Relaxed structures from a DFT study of Ni on Mo's site at the 1/2⟨111⟩ edge dislocation in Mo (Im-3m)

They can include metastable forms and reference structures, such as a clean host or a free molecule. Learned potentials proposed many of the starting structures, and made any amorphous part.

The defect in the dipole's cell (Mo608Ni), relaxed in PBEsol with the first 427 atoms held:
609
Lattice="39.4671 0 0 0.48 30.9928 -2.5555 0 0 7.6665" pbc="T T T"
Mo 0.737 15.525 -1.279
Mo 3.352 15.666 -1.283
Mo 16.553 15.688 -1.271
Mo 5.978 15.79 -1.285
Mo 13.926 15.808 -1.269
Mo 8.623 15.868 -1.281
Mo 11.278 15.875 -1.274
Mo 29.684 19.533 -1.282
Mo 27.104 19.623 -1.289
Mo 32.266 19.604 -1.273
Mo 24.531 19.795 -1.278
Mo 34.839 19.768 -1.281
Mo 37.435 19.928 -1.289
Mo 21.933 19.953 -1.27
Mo 0.596 20.058 -1.292
Mo 19.305 20.083 -1.265
Mo 3.249 20.169 -1.292
Mo 16.651 20.191 -1.264
Mo 5.921 20.255 -1.288
Mo 8.605 20.305 -1.281
Mo 11.294 20.31 -1.274
Mo 13.979 20.27 -1.267
Mo 27.971 24.166 -1.327
Mo 25.057 24.304 -1.307
Mo 22.265 24.427 -1.293
Mo 37.087 24.398 -1.264
Mo 19.516 24.539 -1.283
Mo 39.84 24.508 -1.276
Mo 3.116 24.606 -1.279
Mo 16.776 24.633 -1.279
Mo 5.853 24.684 -1.278
Mo 8.585 24.732 -1.278
Mo 11.314 24.739 -1.277
Mo 14.043 24.704 -1.277
Mo 28.253 28.445 -1.284
Mo 31.094 28.434 -1.273
Mo 33.944 28.545 -1.273
Mo 25.401 28.574 -1.285
Mo 22.545 28.731 -1.287
Mo 36.798 28.696 -1.271
Mo 39.632 28.833 -1.274
Mo 19.711 28.874 -1.284
Mo 2.982 28.958 -1.275
Mo 16.897 29.002 -1.282
Mo 5.782 29.067 -1.276
Mo 8.563 29.141 -1.276
Mo 14.105 29.103 -1.283
Mo 11.332 29.156 -1.281
Mo 31.349 24.154 -1.236
Mo 34.287 24.279 -1.249
Mo 7.921 9.15 -0.061
Mo 0.536 0.027 -0.001
Mo 17.433 0.123 -0.001
Mo 3.369 0.162 -0.002
Mo 6.193 0.287 -0.003
Mo 14.602 0.259 -0.001
Mo 8.998 0.365 -0.001
Mo 11.792 0.355 -0.001
Mo 37.024 4.211 -0.005
Mo 0.342 4.321 -0.009
Mo 3.151 4.448 -0.015
Mo 6.005 4.602 -0.018
Mo 14.806 4.567 0.015
Mo 11.882 4.737 0
Mo 8.942 4.756 -0.001
Mo 36.887 8.604 0.007
Mo 39.581 8.703 0.005
Mo 2.783 8.817 0
Mo 5.402 8.957 -0.021
Mo 10.372 9.237 0.008
Mo 36.768 13.08 0.011
Mo 39.395 13.207 0.009
Mo 2.541 13.349 0.006
Mo 5.145 13.5 0.004
Mo 7.76 13.626 0.002
Mo 13.021 13.609 -0.001
Mo 10.391 13.67 0
Mo 34.056 17.456 -0.006
Mo 36.662 17.604 -0.008
Mo 39.271 17.75 -0.011
Mo 2.426 17.883 -0.013
Mo 18.353 17.864 0.012
Mo 5.066 17.995 -0.012
Mo 15.719 17.981 0.014
Mo 7.724 18.072 -0.007
Mo 10.396 18.096 0.002
Mo 13.065 18.064 0.01
Mo 28.889 21.777 -0.039
Mo 31.322 21.8 0.047
Mo 26.404 21.953 -0.046
Mo 33.816 21.99 0.031
Mo 23.836 22.123 -0.01
Mo 36.407 22.143 0.001
Mo 21.19 22.253 0.002
Mo 39.064 22.264 -0.007
Mo 2.286 22.367 -0.008
Mo 15.813 22.448 0.007
Mo 18.508 22.36 0.006
Mo 4.986 22.452 -0.007
Mo 7.693 22.509 -0.004
Mo 10.401 22.529 0.001
Mo 13.109 22.507 0.004
Mo 30.154 26.221 -0.002
Mo 27.205 26.314 -0.014
Mo 33.105 26.345 0.016
Mo 24.314 26.489 -0.017
Mo 35.979 26.508 0.014
Mo 21.483 26.634 -0.013
Mo 38.8 26.642 0.008
Mo 2.124 26.756 0.004
Mo 18.688 26.756 -0.007
Mo 4.898 26.854 0.002
Mo 7.657 26.924 0.001
Mo 10.407 26.95 0
Mo 13.156 26.926 -0.003
Mo 15.914 26.857 -0.004
Mo 32.944 30.681 0
Mo 35.763 30.797 -0.001
Mo 38.594 30.931 -0.001
Mo 12.836 9.119 0.058
Mo 4.847 6.682 1.25
Mo 7.726 6.818 1.226
Mo 26.007 24.257 1.242
Mo 36.157 2.006 1.274
Mo 38.969 2.127 1.272
Mo 2.33 2.26 1.269
Mo 5.179 2.408 1.269
Mo 8.033 2.543 1.271
Mo 13.721 2.477 1.281
Mo 10.875 2.571 1.279
Mo 36.044 6.367 1.277
Mo 38.785 6.46 1.275
Mo 2.066 6.567 1.267
Mo 14.068 6.742 1.31
Mo 11.056 6.852 1.3
Mo 35.934 10.801 1.29
Mo 38.594 10.906 1.29
Mo 1.764 11.03 1.288
Mo 4.369 11.178 1.281
Mo 6.945 11.353 1.271
Mo 12.107 11.42 1.286
Mo 9.524 11.462 1.274
Mo 35.846 15.293 1.283
Mo 38.463 15.43 1.279
Mo 1.608 15.573 1.275
Mo 4.225 15.71 1.271
Mo 6.857 15.822 1.271
Mo 14.804 15.772 1.287
Mo 9.509 15.879 1.276
Mo 12.163 15.86 1.284
Mo 30.546 19.54 1.279
Mo 27.963 19.579 1.267
Mo 25.39 19.734 1.272
Mo 33.125 19.651 1.282
Mo 35.701 19.825 1.271
Mo 22.803 19.905 1.283
Mo 20.184 20.042 1.288
Mo 38.308 19.973 1.265
Mo 1.477 20.097 1.264
Mo 4.138 20.201 1.263
Mo 14.872 20.248 1.29
Mo 17.538 20.157 1.291
Mo 6.814 20.276 1.27
Mo 9.502 20.311 1.276
Mo 12.19 20.302 1.284
Mo 29.027 24.149 1.255
Mo 32.351 24.185 1.327
Mo 35.228 24.321 1.302
Mo 23.188 24.387 1.257
Mo 38.007 24.436 1.286
Mo 1.288 24.542 1.279
Mo 20.43 24.503 1.27
Mo 4.029 24.635 1.277
Mo 17.689 24.604 1.276
Mo 6.765 24.704 1.276
Mo 9.495 24.739 1.278
Mo 12.223 24.732 1.278
Mo 14.953 24.684 1.278
Mo 29.2 28.429 1.274
Mo 26.354 28.522 1.272
Mo 32.042 28.46 1.282
Mo 34.896 28.595 1.284
Mo 23.495 28.68 1.269
Mo 37.745 28.743 1.284
Mo 20.653 28.828 1.27
Mo 1.106 28.876 1.282
Mo 3.917 28.997 1.28
Mo 17.833 28.961 1.272
Mo 6.712 29.097 1.28
Mo 12.255 29.145 1.275
Mo 15.033 29.074 1.272
Mo 9.486 29.154 1.278
Mo 37.95 4.246 2.55
Mo 1.275 4.361 2.545
Mo 4.096 4.495 2.539
Mo 6.971 4.659 2.537
Mo 6.254 9.014 2.521
Mo 8.748 9.203 2.507
Mo 34.926 17.504 2.549
Mo 37.531 17.654 2.547
Mo 0.676 17.796 2.544
Mo 3.303 17.923 2.542
Mo 5.95 18.025 2.544
Mo 29.695 21.763 2.547
Mo 27.233 21.879 2.495
Mo 24.703 22.072 2.538
Mo 0.491 22.3 2.548
Mo 3.185 22.398 2.547
Mo 5.887 22.475 2.549
Mo 25.269 26.432 2.539
Mo 22.421 26.589 2.541
Mo 19.617 26.718 2.547
Mo 1.48 0.072 2.554
Mo 4.312 0.206 2.554
Mo 15.544 0.216 2.554
Mo 7.13 0.321 2.553
Mo 12.727 0.331 2.556
Mo 9.93 0.373 2.554
Mo 35.176 4.148 2.552
Mo 12.871 4.684 2.567
Mo 9.923 4.78 2.555
Mo 37.787 8.635 2.562
Mo 1.008 8.739 2.56
Mo 3.665 8.86 2.552
Mo 13.665 9.045 2.599
Mo 11.18 9.222 2.593
Mo 37.646 13.12 2.566
Mo 0.801 13.253 2.564
Mo 3.409 13.399 2.561
Mo 6.015 13.547 2.559
Mo 13.892 13.569 2.553
Mo 8.635 13.652 2.557
Mo 11.269 13.661 2.556
Mo 32.312 17.377 2.552
Mo 19.227 17.82 2.566
Mo 16.6 17.945 2.569
Mo 13.952 18.041 2.567
Mo 8.614 18.086 2.55
Mo 11.287 18.092 2.56
Mo 32.148 21.854 2.614
Mo 34.668 22.046 2.574
Mo 22.076 22.214 2.556
Mo 37.289 22.186 2.553
Mo 19.405 22.326 2.561
Mo 16.712 22.421 2.562
Mo 8.596 22.52 2.553
Mo 11.304 22.526 2.557
Mo 14.012 22.491 2.56
Mo 31.135 26.246 2.554
Mo 28.195 26.261 2.554
Mo 34.071 26.401 2.572
Mo 36.924 26.555 2.568
Mo 39.732 26.682 2.562
Mo 3.05 26.791 2.558
Mo 16.837 26.826 2.55
Mo 5.819 26.882 2.557
Mo 8.574 26.938 2.556
Mo 11.323 26.948 2.554
Mo 14.074 26.907 2.552
Mo 33.881 30.716 2.556
Mo 36.706 30.841 2.555
Mo 39.539 30.976 2.555
Mo 34.292 1.935 3.829
Mo 37.092 2.045 3.829
Mo 0.443 2.17 3.827
Mo 3.277 2.308 3.824
Mo 14.674 2.425 3.839
Mo 6.132 2.458 3.825
Mo 8.98 2.568 3.826
Mo 11.822 2.555 3.837
Mo 36.957 6.397 3.832
Mo 0.233 6.494 3.828
Mo 2.987 6.605 3.816
Mo 5.788 6.724 3.801
Mo 8.73 6.847 3.791
Mo 36.823 10.834 3.845
Mo 39.476 10.945 3.845
Mo 2.636 11.076 3.842
Mo 5.231 11.236 3.833
Mo 7.805 11.399 3.826
Mo 12.967 11.376 3.841
Mo 10.387 11.468 3.835
Mo 34.094 15.213 3.839
Mo 36.719 15.337 3.837
Mo 39.334 15.478 3.833
Mo 2.48 15.62 3.828
Mo 15.679 15.732 3.841
Mo 5.101 15.752 3.825
Mo 7.739 15.848 3.828
Mo 13.045 15.837 3.841
Mo 10.394 15.881 3.835
Mo 28.822 19.548 3.825
Mo 31.406 19.565 3.838
Mo 26.245 19.673 3.825
Mo 33.982 19.707 3.835
Mo 23.668 19.852 3.836
Mo 36.566 19.879 3.825
Mo 21.06 19.999 3.843
Mo 39.184 20.016 3.82
Mo 2.362 20.134 3.819
Mo 18.423 20.121 3.846
Mo 5.028 20.23 3.821
Mo 15.762 20.221 3.846
Mo 7.709 20.293 3.827
Mo 10.398 20.313 3.834
Mo 13.085 20.288 3.841
Mo 30.25 24.149 3.846
Mo 26.979 24.205 3.786
Mo 24.119 24.346 3.808
Mo 21.346 24.466 3.824
Mo 38.925 24.473 3.838
Mo 2.202 24.575 3.833
Mo 18.602 24.572 3.83
Mo 4.942 24.661 3.832
Mo 7.675 24.72 3.832
Mo 10.405 24.741 3.833
Mo 13.133 24.72 3.833
Mo 15.864 24.66 3.832
Mo 30.148 28.426 3.835
Mo 27.305 28.478 3.828
Mo 32.991 28.498 3.837
Mo 24.448 28.627 3.825
Mo 35.848 28.646 3.84
Mo 21.598 28.781 3.825
Mo 38.689 28.789 3.839
Mo 2.045 28.918 3.836
Mo 18.771 28.919 3.827
Mo 4.851 29.034 3.835
Mo 15.964 29.04 3.828
Mo 7.638 29.122 3.835
Mo 13.179 29.128 3.829
Mo 10.409 29.159 3.832
Mo 12.106 6.833 3.881
Mo 33.33 24.232 3.87
Mo 36.161 24.359 3.853
Mo 2.425 0.117 5.11
Mo 5.254 0.248 5.109
Mo 16.488 0.17 5.109
Mo 8.065 0.348 5.109
Mo 13.663 0.298 5.111
Mo 10.86 0.369 5.109
Mo 36.099 4.179 5.106
Mo 38.878 4.283 5.103
Mo 2.211 4.403 5.099
Mo 5.047 4.546 5.093
Mo 13.843 4.626 5.127
Mo 7.948 4.712 5.099
Mo 10.895 4.772 5.108
Mo 38.685 8.668 5.117
Mo 1.898 8.776 5.114
Mo 4.54 8.907 5.101
Mo 7.095 9.082 5.061
Mo 9.574 9.234 5.087
Mo 35.888 13.042 5.121
Mo 38.521 13.163 5.121
Mo 1.672 13.3 5.119
Mo 4.277 13.45 5.115
Mo 14.762 13.523 5.107
Mo 6.886 13.59 5.114
Mo 12.146 13.64 5.111
Mo 9.513 13.667 5.112
Mo 33.185 17.413 5.106
Mo 35.794 17.554 5.105
Mo 38.4 17.703 5.101
Mo 1.55 17.84 5.099
Mo 17.478 17.906 5.124
Mo 4.184 17.96 5.098
Mo 14.837 18.013 5.123
Mo 6.836 18.051 5.101
Mo 9.504 18.094 5.109
Mo 12.177 18.081 5.118
Mo 28.059 21.819 5.053
Mo 30.495 21.768 5.135
Mo 25.558 22.018 5.081
Mo 35.532 22.096 5.119
Mo 22.958 22.17 5.108
Mo 38.174 22.226 5.106
Mo 1.388 22.334 5.103
Mo 20.299 22.291 5.116
Mo 4.085 22.426 5.103
Mo 17.611 22.392 5.118
Mo 6.79 22.494 5.105
Mo 9.499 22.527 5.11
Mo 12.207 22.519 5.113
Mo 14.913 22.471 5.117
Mo 29.181 26.228 5.112
Mo 32.129 26.291 5.121
Mo 26.233 26.372 5.093
Mo 23.365 26.541 5.095
Mo 35.029 26.457 5.126
Mo 37.864 26.6 5.121
Mo 1.196 26.72 5.116
Mo 20.548 26.677 5.101
Mo 3.974 26.824 5.113
Mo 17.761 26.792 5.105
Mo 6.739 26.905 5.112
Mo 9.491 26.947 5.111
Mo 12.239 26.94 5.108
Mo 14.993 26.884 5.107
Mo 32.009 30.654 5.112
Mo 34.821 30.755 5.111
Mo 37.65 30.886 5.111
Mo 12.011 9.179 5.168
Mo 32.975 21.922 5.159
Mo 6.746 6.771 6.35
Mo 35.223 1.969 6.385
Mo 38.03 2.085 6.383
Mo 1.385 2.214 6.382
Mo 4.227 2.357 6.38
Mo 15.628 2.372 6.396
Mo 7.084 2.505 6.384
Mo 12.77 2.521 6.391
Mo 9.927 2.575 6.386
Mo 37.871 6.428 6.387
Mo 1.149 6.53 6.381
Mo 3.913 6.644 6.367
Mo 13.098 6.794 6.433
Mo 9.837 6.851 6.375
Mo 37.71 10.868 6.401
Mo 0.888 10.987 6.401
Mo 3.505 11.125 6.396
Mo 6.089 11.297 6.385
Mo 13.826 11.325 6.396
Mo 8.665 11.438 6.381
Mo 11.248 11.452 6.396
Mo 34.971 15.251 6.394
Mo 37.592 15.383 6.391
Mo 19.167 15.546 -1.275
Mo 23.392 8.579 -0.063
Mo 25.999 4.1 0.004
Mo 28.739 4.066 -0.005
Mo 31.496 4.065 -0.001
Mo 34.253 4.121 -0.003
Mo 23.238 4.175 0.007
Mo 20.465 4.287 0.006
Mo 17.658 4.412 0.011
Mo 26.06 8.508 0.004
Mo 28.753 8.474 0.01
Mo 31.469 8.481 0.002
Mo 34.183 8.527 0.007
Mo 20.678 8.673 -0.01
Mo 18.001 8.785 -0.006
Mo 15.369 8.926 0.016
Mo 26.118 12.949 -0.014
Mo 28.773 12.895 -0.012
Mo 31.454 12.913 0.004
Mo 34.12 12.976 0.009
Mo 23.471 13.056 -0.013
Mo 20.849 13.174 -0.013
Mo 18.235 13.318 -0.009
Mo 15.632 13.473 -0.004
Mo 28.802 17.337 -0.003
Mo 31.436 17.348 -0.004
Mo 26.178 17.429 -0.001
Mo 23.574 17.574 0.003
Mo 20.969 17.726 0.008
Mo 30.144 30.629 -0.001
Mo 27.348 30.67 -0.003
Mo 24.532 30.784 0
Mo 21.698 30.926 -0.001
Mo 30.585 1.85 1.275
Mo 25.041 1.931 1.281
Mo 27.818 1.857 1.279
Mo 33.362 1.906 1.274
Mo 22.243 2.041 1.282
Mo 19.426 2.173 1.285
Mo 16.581 2.32 1.284
Mo 25.121 6.323 1.278
Mo 27.844 6.274 1.278
Mo 30.573 6.264 1.278
Mo 33.305 6.299 1.278
Mo 22.393 6.403 1.278
Mo 19.651 6.498 1.281
Mo 16.89 6.613 1.294
Mo 25.2 10.747 1.262
Mo 27.875 10.693 1.271
Mo 30.565 10.687 1.278
Mo 33.254 10.724 1.286
Mo 22.539 10.838 1.26
Mo 19.893 10.954 1.262
Mo 17.272 11.092 1.268
Mo 14.682 11.264 1.28
Mo 27.909 15.137 1.269
Mo 30.561 15.119 1.276
Mo 25.268 15.223 1.267
Mo 33.213 15.179 1.283
Mo 22.647 15.354 1.271
Mo 20.037 15.497 1.278
Mo 17.426 15.642 1.284
Mo 21.581 8.639 2.534
Mo 24.261 8.555 2.54
Mo 18.89 8.746 2.549
Mo 27.006 12.936 2.54
Mo 24.353 13.011 2.539
Mo 21.727 13.123 2.546
Mo 19.105 13.269 2.544
Mo 18.38 0.076 2.554
Mo 26.918 4.074 2.554
Mo 29.661 4.056 2.555
Mo 32.414 4.079 2.553
Mo 24.162 4.152 2.558
Mo 21.402 4.257 2.566
Mo 18.596 4.366 2.564
Mo 15.764 4.511 2.57
Mo 26.932 8.494 2.604
Mo 29.662 8.472 2.555
Mo 32.376 8.492 2.561
Mo 35.086 8.55 2.561
Mo 16.238 8.875 2.56
Mo 29.671 12.899 2.553
Mo 32.345 12.928 2.562
Mo 35.005 13.007 2.566
Mo 16.5 13.421 2.551
Mo 29.681 17.33 2.553
Mo 27.051 17.388 2.554
Mo 24.442 17.523 2.558
Mo 21.839 17.676 2.562
Mo 28.281 30.647 2.554
Mo 31.074 30.638 2.555
Mo 25.473 30.741 2.554
Mo 22.643 30.878 2.555
Mo 28.74 1.847 3.833
Mo 25.968 1.903 3.837
Mo 31.509 1.862 3.829
Mo 23.179 2 3.838
Mo 20.367 2.128 3.839
Mo 17.532 2.269 3.84
Mo 26.032 6.292 3.828
Mo 28.752 6.266 3.835
Mo 31.481 6.272 3.834
Mo 34.219 6.318 3.833
Mo 20.566 6.464 3.833
Mo 17.814 6.574 3.844
Mo 26.092 10.732 3.815
Mo 28.769 10.685 3.831
Mo 31.46 10.694 3.837
Mo 34.15 10.747 3.843
Mo 23.447 10.773 3.834
Mo 20.773 10.915 3.816
Mo 18.142 11.043 3.822
Mo 15.541 11.203 3.83
Mo 28.792 15.121 3.826
Mo 31.447 15.132 3.833
Mo 26.144 15.186 3.823
Mo 23.518 15.308 3.824
Mo 20.906 15.449 3.83
Mo 18.297 15.593 3.838
Mo 23.336 6.407 3.855
Mo 15.019 6.694 3.859
Mo 19.327 0.029 5.11
Mo 25.082 4.124 5.114
Mo 27.832 4.066 5.114
Mo 30.578 4.057 5.11
Mo 33.333 4.098 5.108
Mo 22.319 4.214 5.114
Mo 19.532 4.326 5.119
Mo 16.713 4.459 5.125
Ni 25.168 8.525 5.108
Mo 27.872 8.48 5.115
Mo 30.574 8.474 5.115
Mo 33.281 8.508 5.116
Mo 22.459 8.609 5.093
Mo 35.985 8.576 5.118
Mo 19.776 8.708 5.099
Mo 17.116 8.829 5.111
Mo 14.515 8.981 5.137
Mo 27.89 12.913 5.103
Mo 30.563 12.902 5.112
Mo 33.233 12.949 5.119
Mo 25.234 12.979 5.096
Mo 22.596 13.09 5.094
Mo 19.976 13.221 5.099
Mo 17.367 13.369 5.104
Mo 30.557 17.332 5.108
Mo 27.925 17.357 5.109
Mo 25.309 17.473 5.112
Mo 22.707 17.626 5.116
Mo 20.1 17.772 5.12
Mo 29.213 30.633 5.111
Mo 26.41 30.702 5.109
Mo 23.587 30.83 5.111
Mo 20.751 30.972 5.11
Mo 29.663 1.845 6.388
Mo 26.894 1.875 6.391
Mo 32.434 1.881 6.385
Mo 24.112 1.966 6.392
Mo 21.307 2.084 6.394
Mo 18.48 2.22 6.396
Mo 24.211 6.337 6.396
Mo 26.909 6.317 6.369
Mo 29.663 6.262 6.39
Mo 32.394 6.283 6.389
Mo 35.131 6.341 6.389
Mo 21.481 6.433 6.387
Mo 18.736 6.536 6.394
Mo 15.957 6.653 6.411
Mo 26.953 10.67 6.357
Mo 29.667 10.685 6.388
Mo 32.359 10.707 6.394
Mo 24.307 10.781 6.375
Mo 35.043 10.773 6.4
Mo 21.656 10.874 6.37
Mo 19.018 10.997 6.374
Mo 16.404 11.145 6.383
Mo 29.677 15.116 6.384
Mo 27.025 15.159 6.379
Mo 32.331 15.152 6.392
Mo 24.393 15.262 6.378
Mo 21.777 15.4 6.384

The defect in the perfect supercell (Mo215Ni), relaxed in PBEsol with the first 40 atoms held:
216
Lattice="21.6841 0 0 10.8421 19.9182 3.8332 0 0 7.6665" pbc="T T T"
Mo 13.553 0 0
Mo 14.456 0 2.556
Mo 14.456 8.853 2.556
Mo 9.035 13.279 2.556
Mo 11.746 13.279 2.556
Mo 14.456 13.279 2.556
Mo 17.167 13.279 2.556
Mo 13.553 2.213 3.833
Mo 13.553 6.639 3.833
Mo 13.553 11.066 3.833
Mo 21.684 15.492 3.833
Mo 24.395 15.492 3.833
Mo 27.105 15.492 3.833
Mo 12.649 0 5.111
Mo 12.649 8.853 5.111
Mo 9.939 13.279 5.111
Mo 12.649 13.279 5.111
Mo 15.36 13.279 5.111
Mo 18.07 13.279 5.111
Mo 23.491 17.705 5.111
Mo 26.202 17.705 5.111
Mo 11.746 11.066 6.389
Mo 14.456 11.066 6.389
Mo 19.877 15.492 6.389
Mo 22.588 15.492 6.389
Mo 25.298 15.492 6.389
Mo 28.009 15.492 6.389
Mo 13.553 8.853 7.667
Mo 10.842 13.279 7.667
Mo 13.553 13.279 7.667
Mo 16.263 13.279 7.667
Mo 24.395 17.705 7.667
Mo 12.649 11.066 8.944
Mo 15.36 11.066 8.944
Mo 20.781 15.492 8.944
Mo 23.491 15.492 8.944
Mo 26.202 15.492 8.944
Mo 28.912 15.492 8.944
Mo 22.588 17.705 10.222
Mo 25.298 17.705 10.222
Mo 2.711 0.009 0.001
Mo 5.417 0.005 0.003
Mo 10.841 0.001 0.001
Mo 16.265 0.002 0
Mo 18.979 0.004 0
Mo 1.805 2.204 1.287
Mo 7.221 2.213 1.282
Mo 9.935 2.215 1.279
Mo 12.649 2.213 1.278
Mo 15.36 2.213 1.277
Mo 18.077 2.216 1.276
Mo 20.788 2.218 1.274
Mo 4.482 2.255 1.258
Mo 7.224 6.637 1.281
Mo 9.935 6.638 1.278
Mo 12.649 6.64 1.279
Mo 15.36 6.639 1.277
Mo 23.49 6.643 1.282
Mo 22.619 4.425 2.499
Mo 0.903 -0.001 2.559
Mo 3.616 0.008 2.558
Mo 6.312 0.014 2.552
Mo 9.032 0.001 2.558
Mo 11.744 0.001 2.555
Mo 17.169 0.002 2.555
Mo 19.883 0.006 2.555
Mo 3.612 4.427 2.569
Mo 6.307 4.428 2.567
Mo 9.028 4.426 2.557
Mo 11.744 4.426 2.558
Mo 14.457 4.426 2.556
Mo 17.171 4.426 2.552
Mo 19.886 4.428 2.555
Mo 6.313 8.839 2.55
Mo 19.883 8.848 2.554
Mo 25.296 8.844 2.556
Mo 9.032 8.851 2.558
Mo 11.744 8.852 2.555
Mo 17.169 8.851 2.556
Mo 22.587 8.853 2.557
Mo 19.877 13.279 2.555
Mo 22.587 13.277 2.557
Mo 28.008 13.277 2.556
Mo 2.71 2.219 3.834
Mo 5.415 2.218 3.836
Mo 8.126 2.217 3.835
Mo 10.84 2.214 3.835
Mo 16.266 2.214 3.833
Mo 18.979 2.216 3.832
Mo 21.69 2.219 3.835
Mo 5.415 6.634 3.832
Mo 8.126 6.637 3.835
Mo 10.84 6.638 3.834
Mo 16.265 6.639 3.832
Mo 18.979 6.636 3.832
Mo 21.69 6.635 3.83
Mo 24.395 6.634 3.832
Mo 8.129 11.063 3.832
Mo 10.841 11.065 3.833
Mo 16.264 11.065 3.833
Mo 18.977 11.064 3.834
Mo 21.684 11.064 3.835
Mo 24.395 11.061 3.833
Mo 27.104 11.063 3.832
Mo 10.843 15.494 3.834
Mo 13.553 15.494 3.833
Mo 16.262 15.493 3.834
Mo 18.973 15.493 3.834
Mo 29.817 15.493 3.833
Mo 1.809 0.008 5.11
Mo 4.518 -0.001 5.109
Mo 7.222 0.004 5.113
Mo 9.937 0.002 5.111
Mo 15.361 0.001 5.112
Mo 18.073 0.002 5.109
Mo 20.792 0.014 5.116
Mo 7.22 4.425 5.111
Mo 9.934 4.426 5.115
Mo 12.648 4.426 5.111
Mo 15.362 4.427 5.109
Mo 18.078 4.427 5.11
Mo 20.798 4.425 5.1
Mo 23.493 4.427 5.098
Mo 7.222 8.847 5.111
Mo 20.793 8.839 5.115
Mo 23.49 8.845 5.108
Mo 9.937 8.851 5.112
Mo 15.362 8.851 5.112
Mo 18.073 8.852 5.108
Mo 26.202 8.853 5.108
Mo 7.228 13.278 5.111
Mo 20.782 13.276 5.111
Mo 23.493 13.279 5.111
Mo 26.202 13.277 5.11
Mo 9.941 17.708 5.113
Mo 12.651 17.712 5.112
Mo 15.359 17.709 5.11
Mo 18.069 17.708 5.11
Mo 20.779 17.706 5.111
Mo 28.914 17.707 5.112
Mo 4.487 4.428 5.167
Mo 3.615 2.21 6.383
Mo 6.317 2.219 6.393
Mo 9.029 2.215 6.391
Mo 11.745 2.213 6.389
Mo 14.456 2.213 6.388
Mo 17.17 2.215 6.388
Mo 19.881 2.216 6.385
Mo 22.622 2.254 6.412
Mo 6.318 6.634 6.392
Mo 9.028 6.637 6.391
Mo 11.746 6.639 6.389
Mo 14.456 6.64 6.388
Mo 17.171 6.638 6.388
Mo 19.884 6.64 6.384
Mo 22.622 6.599 6.408
Mo 25.299 6.648 6.38
Mo 6.322 11.063 6.387
Mo 9.034 11.064 6.387
Mo 17.169 11.065 6.389
Mo 19.878 11.063 6.39
Mo 22.589 11.062 6.39
Mo 25.297 11.059 6.388
Mo 9.036 15.493 6.389
Mo 11.746 15.493 6.39
Mo 14.455 15.492 6.389
Mo 17.166 15.495 6.389
Mo 0.003 0.005 7.664
Mo 8.127 0.004 7.666
Ni 2.712 4.421 7.671
Mo 5.428 4.426 7.674
Mo 8.131 4.426 7.671
Mo 10.841 4.427 7.668
Mo 13.553 4.426 7.667
Mo 16.264 4.426 7.665
Mo 18.974 4.427 7.662
Mo 21.677 4.428 7.658
Mo 5.418 8.848 7.669
Mo 8.127 8.849 7.667
Mo 18.978 8.849 7.667
Mo 21.688 8.848 7.664
Mo 24.395 8.844 7.666
Mo 10.84 8.851 7.667
Mo 16.265 8.852 7.666
Mo 8.131 13.277 7.667
Mo 18.975 13.278 7.666
Mo 21.685 13.277 7.666
Mo 24.394 13.277 7.667
Mo 27.104 13.277 7.666
Mo 10.844 17.708 7.668
Mo 13.553 17.709 7.667
Mo 16.263 17.707 7.665
Mo 18.971 17.707 7.666
Mo 21.683 17.706 7.666
Mo 27.106 17.706 7.667
Mo 29.818 17.707 7.668
Mo 4.484 6.599 8.921
Mo 18.076 6.638 8.942
Mo 20.788 6.634 8.941
Mo 7.227 11.063 8.944
Mo 9.937 11.064 8.944
Mo 18.071 11.064 8.946
Mo 20.782 11.063 8.945
Mo 23.492 11.06 8.944
Mo 26.201 11.063 8.943
Mo 9.94 15.494 8.944
Mo 12.65 15.493 8.945
Mo 15.36 15.494 8.944
Mo 18.07 15.492 8.945
Mo 25.297 13.278 10.221
Mo 11.747 17.708 10.224
Mo 14.455 17.711 10.223
Mo 17.165 17.707 10.221
Mo 19.876 17.707 10.221
Mo 28.011 17.707 10.222
Mo 30.72 17.707 10.223
